Relaxed structures from a DFT study of atomic F adsorbed on bare Al(111)

They can include metastable forms and reference structures, such as a clean host or a free molecule. Learned potentials proposed many of the starting structures, and made any amorphous part.

A slab (Al64F), relaxed in rev-vdW-DF2 with the first 32 atoms held:
65
Lattice="11.4311 0 0 -5.7155 9.8996 0 0 0 24.3192" pbc="T T F"
Al 0 1.65 5.066
Al 2.857 1.65 5.066
Al 5.716 1.65 5.066
Al 8.573 1.65 5.066
Al -1.429 4.125 5.066
Al 1.429 4.125 5.066
Al 4.286 4.125 5.066
Al 7.145 4.125 5.066
Al -2.857 6.6 5.066
Al 0 6.6 5.066
Al 2.857 6.6 5.066
Al 5.716 6.6 5.066
Al -4.286 9.075 5.066
Al -1.429 9.075 5.066
Al 1.429 9.075 5.066
Al 4.286 9.075 5.066
Al 1.429 0.825 7.4
Al 4.286 0.825 7.4
Al 7.145 0.825 7.4
Al 10.002 0.825 7.4
Al 0 3.3 7.4
Al 2.858 3.3 7.4
Al 5.716 3.3 7.4
Al 8.573 3.3 7.4
Al -1.429 5.775 7.4
Al 1.429 5.775 7.4
Al 4.286 5.775 7.4
Al 7.145 5.775 7.4
Al -2.857 8.249 7.4
Al 0 8.249 7.4
Al 2.858 8.249 7.4
Al 5.716 8.249 7.4
Al 2.863 0.002 9.744
Al -1.418 2.465 9.743
Al 4.288 2.469 9.744
Al 7.147 2.476 9.737
Al -2.854 4.948 9.74
Al 0.014 4.945 9.743
Al 2.863 4.946 9.744
Al 5.716 4.947 9.742
Al -4.284 7.426 9.743
Al -1.428 7.423 9.737
Al 4.3 7.417 9.738
Al -5.711 9.897 9.744
Al 1.442 2.467 9.752
Al 1.44 7.453 9.756
Al 0.031 9.882 9.754
Al 2.838 9.876 9.756
Al 0.024 1.636 12.115
Al 2.876 1.64 12.113
Al 5.74 1.638 12.079
Al 8.583 1.639 12.071
Al -1.41 4.114 12.108
Al 1.452 4.111 12.115
Al 4.307 4.112 12.11
Al 7.16 4.119 12.103
Al -2.845 6.589 12.103
Al 0.015 6.597 12.071
Al 2.878 6.593 12.083
Al 5.739 6.586 12.098
Al -4.266 9.063 12.11
Al -1.406 9.06 12.079
Al 4.303 9.06 12.083
Al 1.451 9.062 12.631
F 1.453 9.061 14.327

A slab (Al64F), relaxed in vdW-DF2 with the first 32 atoms held:
65
Lattice="11.5698 0 0 -5.7849 10.0198 0 0 0 24.6144" pbc="T T F"
Al 0 1.67 5.128
Al 2.892 1.67 5.128
Al 5.785 1.67 5.128
Al 8.678 1.67 5.128
Al -1.446 4.175 5.128
Al 1.446 4.175 5.128
Al 4.338 4.175 5.128
Al 7.231 4.175 5.128
Al -2.892 6.68 5.128
Al 0 6.68 5.128
Al 2.892 6.68 5.128
Al 5.785 6.68 5.128
Al -4.338 9.185 5.128
Al -1.446 9.185 5.128
Al 1.446 9.185 5.128
Al 4.338 9.185 5.128
Al 1.446 0.835 7.49
Al 4.338 0.835 7.49
Al 7.231 0.835 7.49
Al 10.124 0.835 7.49
Al 0 3.34 7.49
Al 2.892 3.34 7.49
Al 5.785 3.34 7.49
Al 8.678 3.34 7.49
Al -1.446 5.845 7.49
Al 1.446 5.845 7.49
Al 4.338 5.845 7.49
Al 7.231 5.845 7.49
Al -2.892 8.349 7.49
Al 0 8.349 7.49
Al 2.892 8.349 7.49
Al 5.785 8.349 7.49
Al -1.422 2.487 9.867
Al 1.475 2.488 9.864
Al 4.353 2.493 9.864
Al 7.247 2.489 9.88
Al -2.877 5.001 9.872
Al 0.027 4.998 9.867
Al 2.916 5.004 9.863
Al 5.799 5 9.868
Al -4.323 7.507 9.869
Al -1.424 7.509 9.88
Al 1.468 7.537 9.855
Al 4.359 7.503 9.874
Al -5.769 10.002 9.863
Al -2.875 10.013 9.864
Al 0.032 10.002 9.857
Al 2.883 9.99 9.855
Al 0.043 1.637 12.267
Al 2.931 1.648 12.257
Al 5.835 1.611 12.267
Al 8.688 1.602 12.25
Al 4.38 4.149 12.273
Al 7.271 4.148 12.277
Al -1.403 4.15 12.278
Al 1.495 4.153 12.267
Al -2.849 6.659 12.277
Al 0.065 6.704 12.25
Al 2.913 6.691 12.264
Al 5.828 6.655 12.258
Al -4.296 9.161 12.273
Al -1.37 9.17 12.267
Al 4.34 9.161 12.264
Al 1.48 9.165 13.166
F 1.497 9.155 14.867

A slab (Al64F), relaxed in RPBE with the first 32 atoms held:
65
Lattice="11.4942 0 0 -5.7471 9.9543 0 0 0 24.4536" pbc="T T F"
Al 0 1.659 5.095
Al 2.873 1.659 5.095
Al 5.748 1.659 5.095
Al 8.621 1.659 5.095
Al -1.437 4.148 5.095
Al 1.437 4.148 5.095
Al 4.31 4.148 5.095
Al 7.184 4.148 5.095
Al -2.873 6.636 5.095
Al 0 6.636 5.095
Al 2.873 6.636 5.095
Al 5.748 6.636 5.095
Al -4.31 9.125 5.095
Al -1.437 9.125 5.095
Al 1.437 9.125 5.095
Al 4.31 9.125 5.095
Al 1.437 0.829 7.441
Al 4.31 0.829 7.441
Al 7.184 0.829 7.441
Al 10.058 0.829 7.441
Al 0 3.319 7.441
Al 2.873 3.319 7.441
Al 5.748 3.319 7.441
Al 8.621 3.319 7.441
Al -1.437 5.807 7.441
Al 1.437 5.807 7.441
Al 4.31 5.807 7.441
Al 7.184 5.807 7.441
Al -2.873 8.295 7.441
Al 0 8.295 7.441
Al 2.873 8.295 7.441
Al 5.748 8.295 7.441
Al 0 0 9.789
Al 2.876 0.003 9.788
Al -1.431 2.481 9.79
Al 1.445 2.483 9.796
Al 4.309 2.484 9.788
Al 7.183 2.49 9.784
Al -2.873 4.977 9.787
Al 0.01 4.975 9.79
Al 2.875 4.977 9.789
Al 5.745 4.976 9.787
Al -4.31 7.469 9.788
Al -1.438 7.466 9.784
Al 1.443 7.497 9.808
Al 4.318 7.461 9.784
Al 0.029 9.938 9.807
Al 2.849 9.934 9.808
Al 5.763 1.654 12.13
Al 8.623 1.655 12.126
Al 0.005 6.636 12.126
Al 2.886 6.632 12.133
Al 5.762 6.627 12.143
Al -1.424 9.114 12.13
Al 4.32 9.116 12.133
Al 0.015 1.651 12.161
Al 2.883 1.654 12.156
Al -1.427 4.142 12.159
Al 1.451 4.138 12.161
Al 4.321 4.14 12.154
Al 7.191 4.147 12.151
Al -2.869 6.63 12.151
Al -4.299 9.118 12.154
Al 1.45 9.117 12.709
F 1.45 9.117 14.418
